Relaxed structures from a DFT study of Si on Nb's site at the 1/2⟨111⟩ edge dislocation in Nb (Im-3m)

They can include metastable forms and reference structures, such as a clean host or a free molecule. Learned potentials proposed many of the starting structures, and made any amorphous part.

The defect in the dipole's cell (Nb413Si), relaxed in PBEsol with the first 233 atoms held:
414
Lattice="32.6508 0 0 0.5205 27.8185 -2.6723 0 0 8.0168" pbc="T T T"
Nb 3.41 17.716 -1.375
Nb 6.192 17.789 -1.361
Nb 11.954 26.943 -1.353
Nb 9.033 27.004 -1.351
Nb 8.995 17.804 -1.336
Nb 3.279 22.367 -1.34
Nb 6.155 22.422 -1.344
Nb 9.017 22.437 -1.348
Nb 32.827 26.71 -1.335
Nb 3.171 26.859 -1.346
Nb 6.121 26.969 -1.348
Nb 3.302 5.685 -0.053
Nb 6.39 5.885 -0.086
Nb 30.233 0.993 -0.014
Nb 0.581 1.146 -0.026
Nb 15.481 1.141 0.003
Nb 3.584 1.307 -0.032
Nb 12.477 1.31 0.004
Nb 6.557 1.438 -0.029
Nb 9.505 1.443 -0.002
Nb 21.5 5.403 -0.008
Nb 24.36 5.384 -0.013
Nb 27.224 5.407 -0.016
Nb 18.624 5.462 0.002
Nb 30.104 5.469 -0.021
Nb 0.351 5.561 -0.037
Nb 15.724 5.557 0.021
Nb 12.765 5.692 0.037
Nb 29.946 10.129 0.016
Nb 32.67 10.267 0.012
Nb 2.693 10.448 0
Nb 13.425 10.468 -0.014
Nb 5.356 10.669 -0.003
Nb 10.761 10.688 -0.009
Nb 8.059 10.792 -0.005
Nb 2.559 15.285 -0.034
Nb 5.293 15.411 -0.029
Nb 10.831 15.423 0.014
Nb 8.061 15.461 -0.008
Nb 2.405 20.04 -0.023
Nb 5.227 20.105 -0.019
Nb 8.063 20.132 -0.009
Nb 10.899 20.116 -0.001
Nb 2.25 24.59 0.007
Nb 5.172 24.683 -0.001
Nb 8.065 24.728 -0.011
Nb 10.952 24.707 -0.021
Nb 9.659 5.895 0.06
Nb 4.67 8.166 1.25
Nb 7.227 8.385 1.241
Nb 20.5 3.145 1.339
Nb 23.394 3.094 1.328
Nb 26.281 3.11 1.319
Nb 17.57 3.249 1.349
Nb 29.187 3.184 1.31
Nb 32.135 3.3 1.299
Nb 2.482 3.455 1.286
Nb 5.515 3.633 1.29
Nb 8.533 3.694 1.328
Nb 20.587 7.726 1.312
Nb 23.418 7.691 1.316
Nb 26.255 7.699 1.328
Nb 29.085 7.746 1.334
Nb 17.778 7.8 1.318
Nb 31.895 7.833 1.331
Nb 15.009 7.916 1.344
Nb 2.006 7.959 1.305
Nb 1.711 12.812 1.332
Nb 4.395 12.996 1.317
Nb 12.624 12.958 1.338
Nb 7.131 13.103 1.322
Nb 9.905 13.091 1.343
Nb 1.579 17.634 1.296
Nb 4.333 17.747 1.3
Nb 7.125 17.8 1.319
Nb 9.928 17.796 1.343
Nb 1.353 22.313 1.34
Nb 4.239 22.39 1.33
Nb 7.11 22.431 1.327
Nb 9.97 22.432 1.323
Nb 1.178 26.762 1.334
Nb 4.16 26.903 1.324
Nb 12.938 26.906 1.319
Nb 7.095 26.991 1.324
Nb 10.002 26.994 1.32
Nb 14.587 3.4 1.363
Nb 11.556 3.588 1.361
Nb 12.324 8.103 1.392
Nb 9.76 8.363 1.449
Nb 1.583 1.199 2.643
Nb 4.579 1.356 2.639
Nb 7.54 1.46 2.65
Nb 31.067 5.497 2.647
Nb 1.327 5.598 2.631
Nb 4.307 5.744 2.611
Nb 7.445 5.911 2.619
Nb 0.761 15.171 2.644
Nb 3.465 15.334 2.638
Nb 6.213 15.436 2.649
Nb 3.344 20.066 2.65
Nb 11.918 24.685 2.648
Nb 31.23 1.042 2.654
Nb 13.477 1.254 2.675
Nb 10.491 1.409 2.674
Nb 19.585 5.438 2.669
Nb 22.454 5.392 2.662
Nb 25.314 5.388 2.658
Nb 28.182 5.424 2.655
Nb 16.697 5.521 2.687
Nb 13.761 5.641 2.702
Nb 10.708 5.841 2.738
Nb 30.86 10.171 2.688
Nb 0.913 10.322 2.68
Nb 14.311 10.4 2.653
Nb 3.578 10.52 2.668
Nb 11.655 10.622 2.663
Nb 6.257 10.727 2.669
Nb 8.96 10.781 2.669
Nb 11.748 15.392 2.689
Nb 8.987 15.458 2.673
Nb 6.172 20.118 2.656
Nb 9.008 20.131 2.667
Nb 32.925 24.504 2.688
Nb 3.228 24.626 2.676
Nb 6.139 24.705 2.668
Nb 9.026 24.729 2.659
Nb 5.519 8.267 3.889
Nb 21.468 3.121 4.008
Nb 24.356 3.092 3.997
Nb 27.246 3.13 3.988
Nb 18.552 3.208 4.018
Nb 30.165 3.218 3.98
Nb 0.478 3.348 3.967
Nb 15.587 3.345 4.031
Nb 3.492 3.516 3.958
Nb 12.568 3.525 4.036
Nb 6.523 3.672 3.973
Nb 9.539 3.677 4.014
Nb 21.529 7.71 3.985
Nb 24.364 7.689 3.992
Nb 27.2 7.711 4.003
Nb 18.711 7.77 3.987
Nb 30.025 7.771 4.008
Nb 0.172 7.871 3.996
Nb 15.926 7.873 4.006
Nb 2.905 8.016 3.965
Nb 13.208 8.029 4.043
Nb 8.07 8.384 3.988
Nb 32.579 12.689 4.011
Nb 2.602 12.876 4
Nb 5.299 13.046 3.986
Nb 8.057 13.111 4.001
Nb 10.819 13.059 4.019
Nb 2.492 17.678 3.969
Nb 5.261 17.772 3.977
Nb 8.06 17.805 4
Nb 10.86 17.782 4.021
Nb 2.317 22.342 4.008
Nb 5.198 22.408 4.001
Nb 8.063 22.436 3.999
Nb 10.923 22.423 3.994
Nb 31.825 26.657 4.012
Nb 2.176 26.812 4.002
Nb 5.144 26.94 3.997
Nb 13.928 26.86 3.991
Nb 8.065 27.003 3.995
Nb 10.976 26.972 3.992
Nb 10.613 8.295 4.126
Nb 29.24 0.946 5.333
Nb 32.231 1.093 5.322
Nb 14.479 1.197 5.348
Nb 2.585 1.254 5.315
Nb 5.571 1.402 5.312
Nb 11.483 1.362 5.349
Nb 8.523 1.462 5.334
Nb 20.543 5.418 5.339
Nb 23.407 5.386 5.333
Nb 26.268 5.395 5.329
Nb 29.142 5.445 5.326
Nb 32.032 5.528 5.313
Nb 2.31 5.639 5.299
Nb 5.342 5.82 5.266
Nb 15.199 10.337 5.321
Nb 1.804 10.383 5.349
Nb 12.541 10.544 5.335
Nb 4.464 10.599 5.34
Nb 9.86 10.743 5.339
Nb 7.158 10.771 5.339
Nb 1.658 15.23 5.313
Nb 4.376 15.377 5.312
Nb 7.136 15.454 5.328
Nb 1.47 20.009 5.324
Nb 4.285 20.088 5.324
Nb 7.117 20.128 5.332
Nb 9.954 20.126 5.343
Nb 4.203 24.656 5.346
Nb 7.102 24.72 5.337
Nb 9.988 24.722 5.328
Nb 17.661 5.49 5.352
Nb 14.746 5.596 5.37
Nb 11.752 5.76 5.393
Nb 8.58 5.912 5.356
Nb 31.768 10.217 5.36
Nb 9.91 15.445 5.353
Nb 1.266 24.55 5.356
Nb 31.147 3.257 6.648
Nb 1.477 3.4 6.634
Nb 4.504 3.579 6.631
Nb 3.794 8.084 6.621
Nb 6.368 8.347 6.551
Nb 22.432 3.104 6.676
Nb 25.318 3.097 6.667
Nb 19.529 3.174 6.687
Nb 28.215 3.155 6.657
Nb 16.581 3.294 6.699
Nb 13.58 3.459 6.709
Nb 10.547 3.64 6.699
Nb 7.53 3.692 6.659
Nb 19.647 7.746 6.658
Nb 22.473 7.699 6.658
Nb 25.31 7.691 6.669
Nb 28.143 7.726 6.677
Nb 16.848 7.834 6.669
Nb 30.961 7.8 6.679
Nb 1.093 7.912 6.66
Nb 14.101 7.968 6.701
Nb 8.903 8.386 6.742
Nb 0.82 12.751 6.68
Nb 3.497 12.938 6.667
Nb 11.725 13.014 6.689
Nb 6.211 13.083 6.66
Nb 8.982 13.107 6.681
Nb 11.458 8.194 6.768
Nb 22.564 17.085 -1.366
Nb 19.897 17.284 -1.361
Nb 30.618 17.425 -1.365
Nb 0.663 17.586 -1.375
Nb 23.935 21.876 -1.365
Nb 20.731 22.016 -1.411
Nb 17.689 22.234 -1.383
Nb 11.881 22.415 -1.353
Nb 14.758 22.353 -1.364
Nb 20.942 26.437 -1.352
Nb 17.95 26.631 -1.36
Nb 14.937 26.807 -1.357
Nb 25.239 17.104 -1.335
Nb 27.941 17.237 -1.348
Nb 17.227 17.494 -1.337
Nb 14.536 17.654 -1.32
Nb 11.786 17.761 -1.319
Nb 27.143 22.012 -1.297
Nb 30.136 22.165 -1.321
Nb 33.043 22.275 -1.329
Nb 23.885 26.341 -1.336
Nb 26.839 26.419 -1.318
Nb 29.828 26.559 -1.325
Nb 21.748 19.473 -0.149
Nb 19.197 19.798 -0.068
Nb 21.437 0.849 0.001
Nb 24.34 0.809 -0.003
Nb 27.265 0.874 -0.007
Nb 18.491 0.967 0
Nb 21.579 10.048 -0.038
Nb 24.377 10.022 -0.02
Nb 27.174 10.046 0.002
Nb 18.81 10.137 -0.042
Nb 16.092 10.278 -0.03
Nb 24.394 14.707 -0.034
Nb 21.63 14.792 -0.031
Nb 27.125 14.789 -0.009
Nb 18.922 14.932 -0.022
Nb 29.825 14.939 -0.019
Nb 16.25 15.128 -0.001
Nb 32.508 15.117 -0.026
Nb 13.561 15.301 0.014
Nb 29.516 19.794 0.005
Nb 32.253 19.927 -0.014
Nb 16.488 19.963 -0.022
Nb 13.71 20.067 0
Nb 22.898 24.097 -0.019
Nb 25.918 24.148 0.014
Nb 19.885 24.266 -0.043
Nb 28.946 24.306 0.028
Nb 16.852 24.485 -0.047
Nb 31.942 24.462 0.018
Nb 13.872 24.631 -0.033
Nb 26.851 19.588 0.095
Nb 24.258 19.489 0.155
Nb 20.701 12.45 1.293
Nb 23.457 12.374 1.307
Nb 26.226 12.392 1.327
Nb 28.972 12.481 1.339
Nb 17.98 12.586 1.3
Nb 31.679 12.636 1.339
Nb 15.299 12.767 1.316
Nb 23.46 17.081 1.326
Nb 26.156 17.145 1.328
Nb 20.781 17.236 1.336
Nb 28.834 17.303 1.314
Nb 18.119 17.434 1.329
Nb 31.512 17.482 1.305
Nb 15.434 17.605 1.345
Nb 21.819 21.835 1.267
Nb 18.676 22.182 1.279
Nb 31.105 22.207 1.35
Nb 15.72 22.324 1.296
Nb 12.834 22.399 1.316
Nb 21.931 26.379 1.323
Nb 24.863 26.354 1.348
Nb 18.958 26.556 1.314
Nb 30.831 26.613 1.345
Nb 15.942 26.749 1.315
Nb 12.705 17.733 1.356
Nb 25.16 21.951 1.36
Nb 28.177 22.08 1.365
Nb 27.831 26.468 1.354
Si 22.577 19.343 2.547
Nb 22.509 10.036 2.639
Nb 19.728 10.101 2.63
Nb 16.992 10.229 2.636
Nb 22.545 14.76 2.638
Nb 19.825 14.895 2.642
Nb 30.718 14.999 2.65
Nb 20.064 19.733 2.566
Nb 17.374 19.922 2.643
Nb 20.905 24.172 2.621
Nb 17.851 24.42 2.622
Nb 14.853 24.591 2.635
Nb 22.407 0.823 2.672
Nb 25.31 0.823 2.669
Nb 19.482 0.915 2.675
Nb 28.249 0.909 2.665
Nb 16.493 1.079 2.677
Nb 25.309 10.023 2.66
Nb 28.101 10.072 2.679
Nb 25.301 14.75 2.654
Nb 28.027 14.834 2.661
Nb 17.143 15.067 2.663
Nb 14.462 15.248 2.683
Nb 27.74 19.671 2.716
Nb 30.401 19.842 2.67
Nb 0.534 19.967 2.653
Nb 14.649 20.038 2.668
Nb 11.838 20.106 2.674
Nb 23.905 24.083 2.677
Nb 26.929 24.199 2.703
Nb 29.949 24.364 2.702
Nb 25.119 19.515 2.795
Nb 22.854 21.817 3.893
Nb 19.664 22.111 3.93
Nb 21.615 12.412 3.964
Nb 24.379 12.375 3.984
Nb 27.146 12.414 4.003
Nb 18.881 12.532 3.967
Nb 29.879 12.528 4.013
Nb 16.192 12.704 3.982
Nb 13.518 12.894 4.002
Nb 24.375 17.075 3.983
Nb 21.668 17.172 3.984
Nb 27.051 17.182 3.992
Nb 18.988 17.372 3.99
Nb 29.723 17.362 3.983
Nb 32.413 17.535 3.971
Nb 16.331 17.552 4.014
Nb 13.624 17.697 4.027
Nb 29.145 22.126 4.038
Nb 32.077 22.238 4.02
Nb 16.694 22.282 3.965
Nb 13.797 22.381 3.985
Nb 22.9 26.353 4.001
Nb 25.844 26.379 4.025
Nb 19.952 26.497 3.988
Nb 28.824 26.509 4.022
Nb 16.946 26.691 3.985
Nb 26.101 21.951 4.074
Nb 20.953 19.621 5.144
Nb 23.372 0.81 5.343
Nb 26.285 0.847 5.339
Nb 20.462 0.874 5.347
Nb 17.495 1.018 5.347
Nb 23.441 10.022 5.316
Nb 26.242 10.031 5.339
Nb 20.649 10.073 5.303
Nb 17.895 10.177 5.304
Nb 23.458 14.745 5.316
Nb 20.713 14.802 5.319
Nb 26.22 14.753 5.335
Nb 28.928 14.884 5.33
Nb 18.032 15.002 5.331
Nb 31.614 15.056 5.32
Nb 15.356 15.187 5.35
Nb 23.502 19.438 5.254
Nb 18.313 19.863 5.294
Nb 31.337 19.885 5.334
Nb 15.567 20.008 5.341
Nb 12.777 20.089 5.347
Nb 21.894 24.142 5.309
Nb 24.894 24.111 5.345
Nb 18.871 24.347 5.296
Nb 15.853 24.539 5.303
Nb 12.892 24.663 5.317
Nb 29.025 10.098 5.355
Nb 12.656 15.351 5.361
Nb 28.626 19.73 5.373
Nb 27.933 24.247 5.375
Nb 30.949 24.41 5.369
Nb 26.034 19.503 5.462
Nb 22.535 12.386 6.643
Nb 19.787 12.48 6.638
Nb 17.082 12.642 6.649
Nb 25.305 12.371 6.663
Nb 28.061 12.444 6.68
Nb 30.781 12.579 6.685
Nb 14.408 12.829 6.667

The defect in the dipole's cell (Nb413Si), relaxed in PBEsol with the first 234 atoms held:
414
Lattice="32.6508 0 0 0.5205 27.8185 -2.6723 0 0 8.0168" pbc="T T T"
Nb 3.41 17.716 -1.375
Nb 6.192 17.789 -1.361
Nb 11.879 22.409 -1.353
Nb 14.924 26.809 -1.356
Nb 11.954 26.943 -1.353
Nb 9.033 27.004 -1.351
Nb 8.995 17.804 -1.336
Nb 11.789 17.762 -1.32
Nb 3.279 22.367 -1.34
Nb 6.155 22.422 -1.344
Nb 9.017 22.437 -1.348
Nb 32.827 26.71 -1.335
Nb 3.171 26.859 -1.346
Nb 6.121 26.969 -1.348
Nb 3.302 5.685 -0.053
Nb 6.39 5.885 -0.086
Nb 30.233 0.993 -0.014
Nb 0.581 1.146 -0.026
Nb 15.481 1.141 0.003
Nb 3.584 1.307 -0.032
Nb 12.477 1.31 0.004
Nb 6.557 1.438 -0.029
Nb 9.505 1.443 -0.002
Nb 21.5 5.403 -0.008
Nb 24.36 5.384 -0.013
Nb 27.224 5.407 -0.016
Nb 18.624 5.462 0.002
Nb 30.104 5.469 -0.021
Nb 0.351 5.561 -0.037
Nb 15.724 5.557 0.021
Nb 12.765 5.692 0.037
Nb 16.091 10.279 -0.03
Nb 32.67 10.267 0.012
Nb 2.693 10.448 0
Nb 13.425 10.468 -0.014
Nb 5.356 10.669 -0.003
Nb 10.761 10.688 -0.009
Nb 8.059 10.792 -0.005
Nb 2.559 15.285 -0.034
Nb 5.293 15.411 -0.029
Nb 10.831 15.423 0.014
Nb 8.061 15.461 -0.008
Nb 2.405 20.04 -0.023
Nb 5.227 20.105 -0.019
Nb 8.063 20.132 -0.009
Nb 10.899 20.116 -0.001
Nb 2.25 24.59 0.007
Nb 5.172 24.683 -0.001
Nb 8.065 24.728 -0.011
Nb 10.952 24.707 -0.021
Nb 9.659 5.895 0.06
Nb 4.67 8.166 1.25
Nb 7.227 8.385 1.241
Nb 20.5 3.145 1.339
Nb 23.394 3.094 1.328
Nb 26.281 3.11 1.319
Nb 17.57 3.249 1.349
Nb 29.187 3.184 1.31
Nb 32.135 3.3 1.299
Nb 2.482 3.455 1.286
Nb 5.515 3.633 1.29
Nb 8.533 3.694 1.328
Nb 20.587 7.726 1.312
Nb 23.418 7.691 1.316
Nb 26.255 7.699 1.328
Nb 29.085 7.746 1.334
Nb 17.778 7.8 1.318
Nb 31.895 7.833 1.331
Nb 15.009 7.916 1.344
Nb 2.006 7.959 1.305
Nb 1.711 12.812 1.332
Nb 4.395 12.996 1.317
Nb 12.624 12.958 1.338
Nb 7.131 13.103 1.322
Nb 9.905 13.091 1.343
Nb 4.333 17.747 1.3
Nb 7.125 17.8 1.319
Nb 9.928 17.796 1.343
Nb 4.239 22.39 1.33
Nb 7.11 22.431 1.327
Nb 9.97 22.432 1.323
Nb 1.178 26.762 1.334
Nb 4.16 26.903 1.324
Nb 12.938 26.906 1.319
Nb 7.095 26.991 1.324
Nb 10.002 26.994 1.32
Nb 14.587 3.4 1.363
Nb 11.556 3.588 1.361
Nb 12.324 8.103 1.392
Nb 9.76 8.363 1.449
Nb 1.583 1.199 2.643
Nb 4.579 1.356 2.639
Nb 7.54 1.46 2.65
Nb 31.067 5.497 2.647
Nb 1.327 5.598 2.631
Nb 4.307 5.744 2.611
Nb 7.445 5.911 2.619
Nb 3.465 15.334 2.638
Nb 6.213 15.436 2.649
Nb 3.344 20.066 2.65
Nb 11.918 24.685 2.648
Nb 31.23 1.042 2.654
Nb 16.484 1.085 2.673
Nb 13.477 1.254 2.675
Nb 10.491 1.409 2.674
Nb 19.585 5.438 2.669
Nb 22.454 5.392 2.662
Nb 25.314 5.388 2.658
Nb 28.182 5.424 2.655
Nb 16.697 5.521 2.687
Nb 13.761 5.641 2.702
Nb 10.708 5.841 2.738
Nb 30.86 10.171 2.688
Nb 0.913 10.322 2.68
Nb 14.311 10.4 2.653
Nb 3.578 10.52 2.668
Nb 11.655 10.622 2.663
Nb 6.257 10.727 2.669
Nb 8.96 10.781 2.669
Nb 11.748 15.392 2.689
Nb 8.987 15.458 2.673
Nb 6.172 20.118 2.656
Nb 9.008 20.131 2.667
Nb 11.842 20.102 2.672
Nb 3.228 24.626 2.676
Nb 6.139 24.705 2.668
Nb 9.026 24.729 2.659
Nb 5.519 8.267 3.889
Nb 21.468 3.121 4.008
Nb 24.356 3.092 3.997
Nb 27.246 3.13 3.988
Nb 18.552 3.208 4.018
Nb 30.165 3.218 3.98
Nb 0.478 3.348 3.967
Nb 15.587 3.345 4.031
Nb 3.492 3.516 3.958
Nb 12.568 3.525 4.036
Nb 6.523 3.672 3.973
Nb 9.539 3.677 4.014
Nb 21.529 7.71 3.985
Nb 24.364 7.689 3.992
Nb 27.2 7.711 4.003
Nb 18.711 7.77 3.987
Nb 30.025 7.771 4.008
Nb 0.172 7.871 3.996
Nb 15.926 7.873 4.006
Nb 2.905 8.016 3.965
Nb 13.208 8.029 4.043
Nb 8.07 8.384 3.988
Nb 2.602 12.876 4
Nb 13.518 12.897 4.004
Nb 5.299 13.046 3.986
Nb 8.057 13.111 4.001
Nb 10.819 13.059 4.019
Nb 2.492 17.678 3.969
Nb 5.261 17.772 3.977
Nb 8.06 17.805 4
Nb 10.86 17.782 4.021
Nb 2.317 22.342 4.008
Nb 5.198 22.408 4.001
Nb 8.063 22.436 3.999
Nb 10.923 22.423 3.994
Nb 2.176 26.812 4.002
Nb 5.144 26.94 3.997
Nb 13.928 26.86 3.991
Nb 8.065 27.003 3.995
Nb 10.976 26.972 3.992
Nb 10.613 8.295 4.126
Nb 29.24 0.946 5.333
Nb 32.231 1.093 5.322
Nb 14.479 1.197 5.348
Nb 2.585 1.254 5.315
Nb 5.571 1.402 5.312
Nb 11.483 1.362 5.349
Nb 8.523 1.462 5.334
Nb 20.543 5.418 5.339
Nb 23.407 5.386 5.333
Nb 26.268 5.395 5.329
Nb 29.142 5.445 5.326
Nb 32.032 5.528 5.313
Nb 2.31 5.639 5.299
Nb 5.342 5.82 5.266
Nb 15.199 10.337 5.321
Nb 1.804 10.383 5.349
Nb 12.541 10.544 5.335
Nb 4.464 10.599 5.34
Nb 9.86 10.743 5.339
Nb 7.158 10.771 5.339
Nb 1.658 15.23 5.313
Nb 4.376 15.377 5.312
Nb 7.136 15.454 5.328
Nb 4.285 20.088 5.324
Nb 7.117 20.128 5.332
Nb 9.954 20.126 5.343
Nb 4.203 24.656 5.346
Nb 7.102 24.72 5.337
Nb 9.988 24.722 5.328
Nb 12.888 24.658 5.317
Nb 17.661 5.49 5.352
Nb 14.746 5.596 5.37
Nb 11.752 5.76 5.393
Nb 8.58 5.912 5.356
Nb 31.768 10.217 5.36
Nb 9.91 15.445 5.353
Nb 12.66 15.353 5.362
Nb 1.266 24.55 5.356
Nb 31.147 3.257 6.648
Nb 1.477 3.4 6.634
Nb 4.504 3.579 6.631
Nb 3.794 8.084 6.621
Nb 6.368 8.347 6.551
Nb 22.432 3.104 6.676
Nb 25.318 3.097 6.667
Nb 19.529 3.174 6.687
Nb 28.215 3.155 6.657
Nb 16.581 3.294 6.699
Nb 13.58 3.459 6.709
Nb 10.547 3.64 6.699
Nb 7.53 3.692 6.659
Nb 19.647 7.746 6.658
Nb 22.473 7.699 6.658
Nb 25.31 7.691 6.669
Nb 28.143 7.726 6.677
Nb 16.848 7.834 6.669
Nb 30.961 7.8 6.679
Nb 1.093 7.912 6.66
Nb 14.101 7.968 6.701
Nb 8.903 8.386 6.742
Nb 0.82 12.751 6.68
Nb 3.497 12.938 6.667
Nb 11.725 13.014 6.689
Nb 6.211 13.083 6.66
Nb 8.982 13.107 6.681
Nb 11.458 8.194 6.768
Nb 22.574 17.121 -1.357
Nb 25.277 17.096 -1.37
Nb 27.946 17.243 -1.361
Nb 30.619 17.421 -1.369
Nb 0.666 17.585 -1.378
Nb 23.874 21.788 -1.411
Nb 20.638 22.063 -1.406
Nb 17.658 22.241 -1.377
Nb 14.756 22.35 -1.361
Nb 20.944 26.448 -1.358
Nb 17.943 26.638 -1.361
Nb 19.886 17.312 -1.35
Nb 17.236 17.499 -1.329
Nb 14.542 17.656 -1.318
Nb 27.127 22.01 -1.292
Nb 30.13 22.17 -1.315
Nb 33.045 22.275 -1.332
Nb 23.882 26.334 -1.341
Nb 26.829 26.405 -1.321
Nb 29.82 26.556 -1.326
Nb 21.834 19.555 -0.206
Nb 19.225 19.809 -0.051
Nb 21.442 0.843 -0.001
Nb 24.344 0.806 -0.006
Nb 27.264 0.871 -0.008
Nb 18.49 0.97 -0.001
Nb 21.575 10.05 -0.037
Nb 24.374 10.018 -0.019
Nb 27.172 10.047 0.001
Nb 18.806 10.136 -0.041
Nb 29.944 10.133 0.012
Nb 24.378 14.734 -0.023
Nb 21.62 14.758 -0.02
Nb 27.129 14.785 -0.011
Nb 18.93 14.945 -0.014
Nb 29.824 14.939 -0.021
Nb 16.254 15.13 0.003
Nb 32.508 15.115 -0.029
Nb 13.565 15.305 0.015
Nb 24.36 19.415 -0.021
Nb 29.526 19.79 0.009
Nb 32.262 19.928 -0.02
Nb 16.495 19.968 -0.004
Nb 13.715 20.062 0.002
Nb 22.888 24.104 -0.026
Nb 25.89 24.123 0.008
Nb 19.864 24.291 -0.043
Nb 28.933 24.299 0.028
Nb 16.836 24.491 -0.043
Nb 31.942 24.461 0.019
Nb 13.865 24.63 -0.03
Nb 26.897 19.578 0.079
Nb 20.696 12.441 1.298
Nb 23.455 12.37 1.308
Nb 26.225 12.384 1.327
Nb 28.972 12.482 1.337
Nb 17.979 12.587 1.303
Nb 31.679 12.635 1.338
Nb 15.3 12.768 1.318
Nb 23.47 17.048 1.313
Nb 26.149 17.135 1.325
Nb 20.797 17.228 1.318
Nb 28.836 17.301 1.313
Nb 18.13 17.439 1.337
Nb 31.514 17.482 1.3
Nb 1.573 17.633 1.295
Nb 24.999 21.874 1.347
Nb 21.738 21.953 1.266
Nb 18.659 22.19 1.293
Nb 31.112 22.207 1.345
Nb 1.357 22.31 1.337
Nb 15.718 22.318 1.307
Nb 12.837 22.395 1.318
Nb 24.867 26.34 1.338
Nb 21.93 26.393 1.32
Nb 18.946 26.577 1.31
Nb 30.827 26.608 1.344
Nb 15.933 26.754 1.314
Nb 15.449 17.609 1.352
Nb 12.712 17.732 1.355
Nb 28.146 22.07 1.359
Nb 27.828 26.456 1.352
Nb 22.507 10.031 2.64
Nb 19.726 10.101 2.631
Nb 16.99 10.227 2.638
Nb 25.313 14.707 2.644
Nb 22.543 14.758 2.647
Nb 30.719 14.996 2.648
Nb 0.753 15.176 2.642
Nb 22.638 19.428 2.556
Nb 20.102 19.739 2.603
Nb 17.413 19.92 2.649
Nb 20.882 24.211 2.634
Nb 17.839 24.434 2.625
Nb 14.849 24.592 2.638
Nb 22.412 0.825 2.67
Nb 25.312 0.817 2.666
Nb 19.481 0.922 2.67
Nb 28.248 0.907 2.663
Nb 25.309 10.024 2.661
Nb 28.102 10.068 2.679
Nb 28.029 14.832 2.658
Nb 19.822 14.88 2.65
Nb 17.148 15.071 2.67
Nb 14.465 15.25 2.685
Nb 27.733 19.665 2.726
Nb 30.428 19.848 2.661
Nb 0.534 19.967 2.651
Nb 14.646 20.035 2.673
Nb 23.891 24.078 2.662
Nb 26.912 24.179 2.689
Nb 29.944 24.357 2.698
Nb 32.934 24.509 2.685
Nb 25.143 19.479 2.846
Nb 21.615 12.418 3.971
Nb 24.379 12.367 3.989
Nb 27.144 12.413 4.006
Nb 18.88 12.537 3.973
Nb 29.878 12.527 4.012
Nb 16.191 12.708 3.985
Nb 32.573 12.695 4.009
Nb 24.368 17.07 3.996
Nb 21.679 17.179 4.013
Nb 27.066 17.19 3.99
Nb 19.02 17.377 4.004
Nb 29.729 17.365 3.977
Nb 32.412 17.535 3.971
Nb 16.344 17.556 4.017
Nb 13.628 17.697 4.029
Nb 22.834 21.796 3.97
Nb 26.159 21.973 4.041
Nb 19.651 22.137 3.954
Nb 29.163 22.126 4.028
Nb 32.079 22.246 4.015
Nb 16.686 22.285 3.967
Nb 13.793 22.373 3.987
Nb 22.916 26.348 3.996
Nb 25.844 26.367 4.021
Nb 19.953 26.505 3.984
Nb 28.823 26.508 4.023
Nb 16.939 26.695 3.986
Nb 31.83 26.663 4.013
Nb 20.964 19.674 5.232
Nb 23.379 0.81 5.341
Nb 26.286 0.839 5.338
Nb 20.466 0.877 5.344
Nb 17.492 1.025 5.346
Nb 23.44 10.025 5.319
Nb 26.241 10.031 5.34
Nb 20.649 10.072 5.305
Nb 17.896 10.183 5.306
Nb 23.462 14.737 5.319
Nb 20.728 14.846 5.316
Nb 26.215 14.768 5.332
Nb 28.926 14.885 5.328
Nb 18.04 15.01 5.334
Nb 31.611 15.057 5.318
Si 23.478 19.297 5.274
Nb 18.297 19.873 5.314
Nb 31.323 19.889 5.33
Nb 1.469 20.003 5.321
Nb 15.584 20.002 5.34
Nb 12.779 20.085 5.347
Nb 21.895 24.128 5.3
Nb 18.842 24.368 5.296
Nb 15.834 24.547 5.306
Nb 29.024 10.101 5.355
Nb 15.363 15.193 5.353
Nb 28.641 19.737 5.363
Nb 24.892 24.078 5.358
Nb 27.928 24.241 5.374
Nb 30.947 24.415 5.369
Nb 26.011 19.555 5.453
Nb 22.531 12.387 6.644
Nb 19.785 12.487 6.641
Nb 25.3 12.379 6.666
Nb 28.06 12.445 6.68
Nb 17.085 12.646 6.653
Nb 30.781 12.58 6.684
Nb 14.411 12.832 6.668
